Relaxed structures: Fd-3m YPt2(110) on P63/mmc Ti(10-11)

2 cells of YPt2(110) on 5 of Ti(10-11), with [1-1-2] along [4-51-3]; the film is strained by −2.1% and −4.0% in the plane and +3.2% along its normal. The learned potential PET-MAD placed the film on the substrate, for up to three pairs of terminations. DFT then relaxed up to 6 Å on each side of the interface, with the rest of the substrate held and the rest of the film rigid, and the same atoms of each slab alone.

The interface (40 Pt, 60 Ti and 20 Y atoms), relaxed in r2SCAN+rVV10:
120
Lattice="-7.325 -5.2863 0 7.325 -5.2863 0 0 0 38.4" pbc="T T F"
Ti -5.869 -5.401 6.571
Ti -2.938 -5.401 6.571
Ti -0.009 -5.4 6.571
Ti 2.922 -5.401 6.571
Ti 5.852 -5.401 6.571
Ti -1.476 -7.837 6.956
Ti 1.454 -7.837 6.956
Ti -2.941 -2.551 6.956
Ti -0.011 -2.551 6.956
Ti 2.919 -2.551 6.956
Ti 0.001 -9.565 8.598
Ti -4.394 -4.278 8.598
Ti -1.464 -4.278 8.598
Ti 1.466 -4.278 8.598
Ti 4.396 -4.278 8.598
Ti -2.934 -6.689 9.029
Ti -0.004 -6.689 9.029
Ti 2.926 -6.689 9.029
Ti -1.469 -1.403 9.029
Ti 1.461 -1.403 9.029
Ti -1.466 -8.329 10.864
Ti 1.464 -8.329 10.864
Ti -2.931 -3.043 10.864
Ti -0.001 -3.043 10.864
Ti 2.929 -3.043 10.864
Ti -4.395 -5.483 11.232
Ti -1.465 -5.483 11.232
Ti 1.465 -5.483 11.232
Ti 4.395 -5.483 11.232
Ti 0 -0.197 11.232
Ti -2.93 -7.111 13.087
Ti 0 -7.111 13.087
Ti 2.93 -7.111 13.087
Ti -1.465 -1.825 13.087
Ti 1.465 -1.825 13.087
Ti 2.928 -4.304 13.445
Ti 5.857 -4.306 13.422
Ti -5.85 -4.273 13.501
Ti -2.95 -4.239 13.483
Ti -0.015 -4.226 13.464
Ti 4.415 -5.988 15.335
Ti 1.406 -5.871 15.264
Ti -1.474 -5.831 15.252
Ti -0.046 -0.611 15.284
Ti -2.964 -8.377 15.533
Ti -4.327 -5.812 15.497
Ti -0.045 -8.349 15.569
Ti 1.461 -2.973 15.636
Ti 2.954 -8.332 15.832
Ti -1.537 -3.112 15.997
Ti 2.935 -4.782 17.315
Ti 5.689 -4.648 17.435
Ti -6.028 -4.584 17.521
Ti 0.187 -4.618 17.624
Ti 1.198 -7.12 17.746
Ti -1.621 -6.853 17.682
Ti -4.144 -7.416 17.803
Ti 0.251 -1.755 17.831
Ti -3.148 -4.595 18.037
Ti 4.294 -7.056 18.11
Pt -0.454 -8.508 19.217
Pt -1.11 -3.221 19.289
Pt 2.231 -5.867 19.548
Pt -5.155 -5.822 19.501
Pt 4.49 -4.493 19.739
Pt -2.851 -7.123 20.155
Y -0.388 -5.805 20.704
Y 1.737 -3.228 20.706
Y -0.418 -0.568 20.75
Pt 4.317 -7.091 20.756
Pt -3.063 -4.502 20.76
Y 1.755 -8.468 20.859
Pt -1.321 -8.54 21.966
Pt -1.169 -3.192 22.099
Pt -4.682 -6.067 22.163
Pt 2.646 -5.682 22.193
Pt 0.683 -9.837 23.371
Pt 0.678 -7.193 23.411
Y -2.029 -5.893 23.525
Pt 0.652 -4.55 23.478
Pt 0.671 -1.908 23.532
Y 5.285 -5.856 23.559
Y -3.889 -3.222 23.599
Y 3.41 -3.217 23.584
Pt -1.152 -8.541 24.884
Pt -4.834 -5.831 24.884
Pt 2.491 -5.831 24.884
Pt -1.151 -3.255 24.884
Pt -2.979 -7.167 26.226
Pt 4.346 -7.167 26.226
Y 1.609 -8.496 26.275
Y -0.273 -5.853 26.272
Pt -3.007 -4.523 26.299
Pt 4.318 -4.523 26.299
Y 1.609 -3.21 26.275
Y -0.273 -0.567 26.272
Pt -1.172 -8.484 27.669
Pt -4.811 -5.889 27.669
Pt 2.514 -5.889 27.669
Pt -1.172 -3.198 27.669
Pt 0.693 -9.8 29.01
Pt 0.647 -7.155 29.038
Y -2.032 -5.847 28.958
Y 5.293 -5.847 28.958
Pt 0.693 -4.513 29.01
Y -3.959 -3.208 28.956
Y 3.366 -3.208 28.956
Pt 0.647 -1.869 29.038
Pt -0.842 -8.514 30.781
Pt -5.174 -5.859 30.81
Pt 2.151 -5.859 30.81
Pt -0.842 -3.228 30.781
Pt -3.003 -7.187 31.406
Pt 4.322 -7.187 31.406
Pt -3.001 -4.543 31.41
Pt 4.324 -4.543 31.41
Y 1.755 -8.507 31.859
Y -0.44 -5.867 31.862
Y 1.755 -3.221 31.859
Y -0.441 -0.581 31.862

The strained slab of Fd-3m YPt2(110) alone (40 Pt and 20 Y atoms), relaxed in r2SCAN+rVV10:
60
Lattice="-7.325 -5.2863 0 7.325 -5.2863 0 0 0 25.6" pbc="T T F"
Pt -0.822 -8.511 6.628
Pt -5.216 -5.857 6.627
Pt 2.11 -5.858 6.628
Pt -0.822 -3.222 6.628
Y 1.695 -8.507 7.724
Y -0.409 -5.861 7.72
Y 1.696 -3.221 7.722
Y -0.407 -0.575 7.727
Pt -3.022 -7.183 7.775
Pt 4.304 -7.183 7.778
Pt -3.017 -4.54 7.803
Pt 4.309 -4.54 7.805
Pt -1.297 -8.479 9.267
Pt -4.74 -5.877 9.267
Pt 2.584 -5.876 9.267
Pt -1.298 -3.196 9.267
Pt 0.637 -9.833 10.524
Pt 0.637 -4.547 10.526
Pt 0.651 -7.19 10.586
Y -2.076 -5.866 10.63
Y 5.247 -5.866 10.632
Y -3.961 -3.218 10.632
Y 3.364 -3.217 10.631
Pt 0.65 -1.904 10.584
Pt -1.177 -8.536 11.993
Pt -4.86 -5.826 11.993
Pt 2.465 -5.826 11.993
Pt -1.177 -3.25 11.993
Pt -3.005 -7.161 13.336
Pt 4.321 -7.161 13.336
Y 1.583 -8.491 13.385
Y -0.299 -5.848 13.382
Pt -3.033 -4.518 13.409
Pt 4.293 -4.518 13.409
Y 1.583 -3.205 13.385
Y -0.299 -0.562 13.382
Pt -1.198 -8.479 14.778
Pt -4.837 -5.884 14.779
Pt 2.488 -5.884 14.779
Pt -1.198 -3.193 14.778
Pt 0.667 -9.795 16.119
Pt 0.621 -7.15 16.148
Y -2.058 -5.842 16.068
Y 5.267 -5.842 16.068
Pt 0.667 -4.508 16.119
Y -3.985 -3.203 16.066
Y 3.34 -3.203 16.066
Pt 0.621 -1.864 16.148
Pt -0.867 -8.509 17.891
Pt -5.2 -5.854 17.92
Pt 2.125 -5.854 17.92
Pt -0.868 -3.223 17.891
Pt -3.029 -7.182 18.516
Pt 4.296 -7.182 18.516
Pt -3.027 -4.538 18.519
Pt 4.298 -4.538 18.519
Y 1.729 -8.502 18.969
Y -0.466 -5.862 18.972
Y 1.729 -3.216 18.969
Y -0.466 -0.576 18.972

The interface (40 Pt, 60 Ti and 20 Y atoms), relaxed in r2SCAN+rVV10:
120
Lattice="-7.325 -5.2863 0 7.325 -5.2863 0 0 0 40.32" pbc="T T F"
Ti -5.869 -5.401 7.238
Ti -2.938 -5.401 7.238
Ti -0.009 -5.4 7.238
Ti 2.922 -5.401 7.238
Ti 5.852 -5.401 7.238
Ti -1.476 -7.837 7.624
Ti 1.454 -7.837 7.624
Ti -2.941 -2.551 7.624
Ti -0.011 -2.551 7.624
Ti 2.919 -2.551 7.624
Ti 0.001 -9.565 9.266
Ti -4.394 -4.278 9.266
Ti -1.464 -4.278 9.266
Ti 1.466 -4.278 9.266
Ti 4.396 -4.278 9.266
Ti -2.934 -6.689 9.697
Ti -0.004 -6.689 9.697
Ti 2.926 -6.689 9.697
Ti -1.469 -1.403 9.697
Ti 1.461 -1.403 9.697
Ti -1.466 -8.329 11.531
Ti 1.464 -8.329 11.531
Ti -2.931 -3.043 11.531
Ti -0.001 -3.043 11.531
Ti 2.929 -3.043 11.531
Ti -4.395 -5.483 11.9
Ti -1.465 -5.483 11.9
Ti 1.465 -5.483 11.9
Ti 4.395 -5.483 11.9
Ti 0 -0.197 11.9
Ti -2.93 -7.111 13.755
Ti 0 -7.111 13.755
Ti 2.93 -7.111 13.755
Ti -1.465 -1.825 13.755
Ti 1.465 -1.825 13.755
Ti 5.881 -4.297 14.021
Ti 0.029 -4.29 14.097
Ti -5.806 -4.266 14.158
Ti -2.954 -4.295 14.211
Ti 2.907 -4.301 14.176
Ti 4.526 -5.906 15.904
Ti -0.079 -0.588 15.934
Ti -1.383 -5.913 15.987
Ti -2.774 -8.385 16.075
Ti -4.559 -5.906 16.245
Ti -0.03 -8.407 16.289
Ti 3.039 -8.284 16.323
Ti 1.438 -5.874 16.291
Ti 1.409 -3.008 16.254
Ti -1.307 -3.2 16.526
Ti 3.211 -4.339 17.919
Ti -3.079 -4.756 18.109
Ti 1.47 -9.488 18.308
Ti 4.583 -7.091 18.324
Pt -2.77 -7.38 18.377
Ti -0.342 -6.841 18.466
Ti -0.122 -1.571 18.463
Ti 0.725 -4.274 18.579
Ti -1.325 -9.568 19.02
Ti 2.207 -6.62 19.214
Ti -4.948 -6.743 19.36
Pt -1.568 -3.747 19.709
Pt 0.519 -8.085 20.546
Pt -6.78 -5.393 20.582
Pt 0.425 -5.427 20.862
Pt 0.657 -2.766 20.89
Y 3.239 -4.092 21.041
Y -2.146 -6.66 21.127
Y -4.11 -3.957 21.09
Y 5.252 -6.622 21.223
Pt 2.333 -6.69 22.213
Pt -4.888 -6.581 22.205
Pt -1.227 -9.314 22.258
Pt -1.205 -4.002 22.457
Pt -3.129 -8 23.667
Pt 4.194 -5.355 23.714
Pt -3.175 -2.716 23.72
Y 1.458 -9.332 23.767
Y -0.369 -6.681 23.805
Pt -3.114 -5.357 23.776
Y 1.48 -4.039 23.762
Y -0.335 -1.398 23.841
Pt -1.294 -9.288 25.076
Pt -4.958 -6.715 25.111
Pt 2.358 -6.679 25.12
Pt -1.33 -3.982 25.152
Pt 0.509 -7.967 26.545
Y -2.201 -6.654 26.52
Y 5.124 -6.654 26.52
Pt -6.788 -5.324 26.472
Pt 0.537 -5.324 26.472
Y -4.083 -4.011 26.518
Y 3.242 -4.011 26.518
Pt 0.509 -2.68 26.545
Pt -1.34 -9.337 27.831
Pt -1.34 -4.051 27.831
Pt -5.031 -6.632 27.966
Pt 2.294 -6.632 27.966
Pt -3.117 -7.949 29.217
Pt -3.117 -2.663 29.217
Y 1.526 -9.282 29.277
Y -0.417 -6.648 29.252
Pt -3.164 -5.31 29.277
Pt 4.161 -5.31 29.277
Y 1.526 -3.996 29.277
Y -0.417 -1.362 29.252
Pt -1.245 -9.287 30.547
Pt -1.245 -4.001 30.547
Pt -4.515 -6.687 31.102
Pt 2.81 -6.687 31.102
Pt 0.666 -7.989 31.818
Pt -6.675 -5.373 31.786
Pt 0.65 -5.373 31.786
Pt 0.666 -2.703 31.818
Y -4.08 -4.04 32.203
Y 3.245 -4.04 32.203
Y -1.921 -6.682 32.321
Y -1.921 -1.396 32.321
Pt -1.51 -9.324 33.192
Pt -1.51 -4.038 33.192

The strained slab of Fd-3m YPt2(110) alone (40 Pt and 20 Y atoms), relaxed in r2SCAN+rVV10:
60
Lattice="-7.325 -5.2863 0 7.325 -5.2863 0 0 0 26.88" pbc="T T F"
Pt -1.473 -9.313 6.801
Pt -1.473 -4.027 6.801
Y -1.912 -6.67 7.713
Y -4.043 -4.024 7.749
Y 3.282 -4.024 7.749
Y -1.912 -1.384 7.713
Pt 0.679 -7.98 8.137
Pt -6.632 -5.366 8.1
Pt 0.693 -5.366 8.1
Pt 0.679 -2.693 8.137
Pt -4.483 -6.664 8.804
Pt 2.842 -6.664 8.804
Pt -1.166 -9.353 9.423
Pt -1.166 -4.067 9.423
Pt -3.122 -8.023 10.643
Pt -3.122 -2.737 10.643
Y 1.552 -9.349 10.699
Y -0.354 -6.701 10.727
Pt -3.107 -5.391 10.705
Pt 4.218 -5.391 10.705
Y 1.552 -4.062 10.699
Y -0.354 -1.415 10.727
Pt -4.985 -6.728 12.003
Pt 2.34 -6.728 12.003
Pt -1.326 -9.306 12.1
Pt -1.326 -4.019 12.1
Pt -6.77 -5.353 13.417
Pt 0.555 -5.353 13.417
Pt 0.527 -7.995 13.49
Y -2.182 -6.683 13.466
Y 5.143 -6.683 13.466
Y -4.065 -4.04 13.463
Y 3.26 -4.04 13.463
Pt 0.527 -2.709 13.49
Pt -1.322 -9.366 14.777
Pt -1.322 -4.08 14.777
Pt -5.013 -6.66 14.912
Pt 2.312 -6.66 14.912
Y 1.544 -9.311 16.222
Pt -3.099 -7.978 16.162
Y -0.398 -6.677 16.197
Pt -3.146 -5.339 16.222
Pt 4.179 -5.339 16.222
Y 1.544 -4.025 16.222
Pt -3.099 -2.692 16.162
Y -0.399 -1.391 16.197
Pt -1.227 -9.316 17.492
Pt -1.227 -4.029 17.492
Pt -4.497 -6.716 18.047
Pt 2.828 -6.716 18.047
Pt -6.657 -5.402 18.731
Pt 0.668 -5.402 18.731
Pt 0.684 -8.018 18.763
Pt 0.684 -2.731 18.763
Y -4.062 -4.069 19.149
Y 3.263 -4.069 19.149
Y -1.903 -6.711 19.266
Y -1.903 -1.425 19.266
Pt -1.492 -9.353 20.138
Pt -1.492 -4.067 20.138

The interface (40 Pt, 60 Ti and 20 Y atoms), relaxed in r2SCAN+rVV10:
120
Lattice="-7.325 -5.2863 0 7.325 -5.2863 0 0 0 40.32" pbc="T T F"
Ti -5.869 -5.401 7.311
Ti -2.938 -5.401 7.311
Ti -0.009 -5.4 7.311
Ti 2.922 -5.401 7.311
Ti 5.852 -5.401 7.311
Ti -1.476 -7.837 7.697
Ti 1.454 -7.837 7.697
Ti -2.941 -2.551 7.697
Ti -0.011 -2.551 7.697
Ti 2.919 -2.551 7.697
Ti 0.001 -9.565 9.338
Ti -4.394 -4.278 9.338
Ti -1.464 -4.278 9.338
Ti 1.466 -4.278 9.338
Ti 4.396 -4.278 9.338
Ti -2.934 -6.689 9.77
Ti -0.004 -6.689 9.77
Ti 2.926 -6.689 9.77
Ti -1.469 -1.403 9.77
Ti 1.461 -1.403 9.77
Ti -1.466 -8.329 11.604
Ti 1.464 -8.329 11.604
Ti -2.931 -3.043 11.604
Ti -0.001 -3.043 11.604
Ti 2.929 -3.043 11.604
Ti -4.395 -5.483 11.973
Ti -1.465 -5.483 11.973
Ti 1.465 -5.483 11.973
Ti 4.395 -5.483 11.973
Ti 0 -0.197 11.973
Ti -2.93 -7.111 13.828
Ti 0 -7.111 13.828
Ti 2.93 -7.111 13.828
Ti -1.465 -1.825 13.828
Ti 1.465 -1.825 13.828
Ti 0.002 -4.234 14.14
Ti -5.842 -4.293 14.179
Ti 5.819 -4.295 14.158
Ti -2.972 -4.267 14.253
Ti 2.944 -4.284 14.253
Ti -1.392 -5.835 15.981
Ti 0.007 -0.577 16.02
Ti 1.375 -5.83 16.054
Ti -4.409 -5.941 16.227
Ti 4.445 -5.913 16.212
Ti -0.062 -8.353 16.345
Ti -2.902 -8.39 16.372
Ti 2.811 -8.282 16.356
Ti -1.375 -3.018 16.377
Ti 1.353 -3.064 16.48
Ti -2.948 -4.497 18.047
Ti -1.629 -7.081 18.23
Ti 2.846 -4.554 18.269
Ti 1.119 -7.06 18.449
Ti -5.69 -4.565 18.35
Ti 5.886 -4.641 18.405
Ti -0.018 -1.775 18.459
Ti -0.249 -4.607 18.847
Ti 3.951 -7.04 18.94
Ti -4.211 -6.991 19.082
Pt 1.42 -3.164 20.256
Pt -6.076 -5.801 20.543
Pt 1.695 -5.754 20.515
Pt 1.493 -8.452 20.631
Y -1.086 -7.075 21.046
Y -3.205 -4.511 20.997
Y 4.194 -4.418 21.054
Y -1.211 -1.877 21.165
Pt -4.125 -7.116 22.054
Pt 3.308 -7.147 22.145
Pt -0.19 -4.487 22.136
Pt -0.191 -9.708 22.298
Pt -2.185 -5.79 23.528
Pt -2.218 -8.423 23.562
Pt 5.16 -5.791 23.57
Pt -2.145 -3.159 23.606
Y 0.602 -7.1 23.705
Y -4.921 -4.466 23.699
Y 2.405 -4.477 23.67
Y 0.6 -1.832 23.719
Pt -0.427 -9.748 25.046
Pt -4.001 -7.072 24.974
Pt 3.337 -7.092 24.993
Pt -0.366 -4.517 24.991
Pt 1.495 -8.447 26.331
Pt 1.495 -3.161 26.331
Y -1.242 -7.117 26.38
Pt -5.858 -5.805 26.404
Pt 1.467 -5.805 26.404
Y -3.125 -4.474 26.377
Y 4.2 -4.474 26.377
Y -1.242 -1.831 26.38
Pt -0.34 -9.716 27.774
Pt -4.023 -7.14 27.774
Pt 3.302 -7.14 27.774
Pt -0.34 -4.429 27.774
Pt -2.168 -5.804 29.119
Pt 5.157 -5.804 29.119
Pt -2.194 -8.448 29.197
Y 0.523 -7.114 29.15
Y -4.887 -4.473 29.155
Y 2.438 -4.473 29.155
Pt -2.195 -3.161 29.197
Y 0.524 -1.828 29.15
Pt -0.291 -9.781 30.469
Pt -4.072 -7.08 30.467
Pt 3.253 -7.08 30.467
Pt -0.291 -4.495 30.469
Pt 1.486 -8.436 31.884
Pt -5.848 -5.794 31.928
Pt 1.477 -5.794 31.928
Pt 1.486 -3.15 31.884
Y -1.123 -7.117 32.111
Y -3.241 -4.473 32.115
Y 4.084 -4.473 32.115
Y -1.123 -1.831 32.111
Pt -0.679 -9.749 33.132
Pt -3.685 -7.122 33.128
Pt 3.64 -7.122 33.128
Pt -0.679 -4.463 33.132

The strained slab of Fd-3m YPt2(110) alone (40 Pt and 20 Y atoms), relaxed in r2SCAN+rVV10:
60
Lattice="-7.325 -5.2863 0 7.325 -5.2863 0 0 0 25.6" pbc="T T F"
Y -3.446 -4.417 6.588
Y 3.878 -4.417 6.582
Y -1.21 -7.058 6.676
Y -1.209 -1.773 6.671
Pt 1.369 -8.391 7.088
Pt -5.951 -5.739 7.096
Pt 1.375 -5.739 7.097
Pt 1.37 -3.104 7.083
Pt -0.851 -9.706 7.53
Pt -0.848 -4.418 7.535
Pt -3.814 -7.066 7.836
Pt 3.513 -7.065 7.832
Pt -2.005 -5.945 9.42
Pt 5.321 -5.945 9.418
Pt -2.311 -8.597 9.452
Y 0.549 -7.173 9.547
Y -4.928 -4.519 9.536
Y 2.399 -4.518 9.534
Pt -2.314 -3.311 9.453
Y 0.547 -1.888 9.545
Pt -3.979 -7.033 10.831
Pt 3.346 -7.031 10.831
Pt -0.372 -9.733 10.861
Pt -0.371 -4.446 10.86
Pt 1.509 -8.409 12.182
Y -1.229 -7.079 12.231
Y -3.111 -4.436 12.228
Y 4.214 -4.436 12.228
Pt 1.509 -3.123 12.182
Y -1.229 -1.793 12.231
Pt -5.844 -5.767 12.255
Pt 1.481 -5.767 12.255
Pt -0.327 -9.677 13.625
Pt -4.009 -7.102 13.625
Pt 3.316 -7.102 13.625
Pt -0.327 -4.391 13.625
Pt -2.181 -8.41 15.048
Y 0.537 -7.076 15.001
Pt -2.154 -5.766 14.97
Pt 5.171 -5.766 14.97
Y -4.873 -4.435 15.006
Y 2.452 -4.435 15.006
Pt -2.181 -3.123 15.048
Y 0.537 -1.79 15.001
Pt -0.278 -9.743 16.32
Pt -4.059 -7.042 16.318
Pt 3.267 -7.042 16.318
Pt -0.278 -4.456 16.32
Pt 1.5 -8.398 17.735
Pt 1.5 -3.111 17.735
Pt -5.834 -5.755 17.779
Pt 1.491 -5.755 17.779
Y -1.109 -7.079 17.962
Y -3.228 -4.435 17.966
Y 4.097 -4.435 17.966
Y -1.109 -1.792 17.962
Pt -0.666 -9.711 18.983
Pt -3.672 -7.084 18.979
Pt 3.653 -7.084 18.979
Pt -0.665 -4.425 18.983
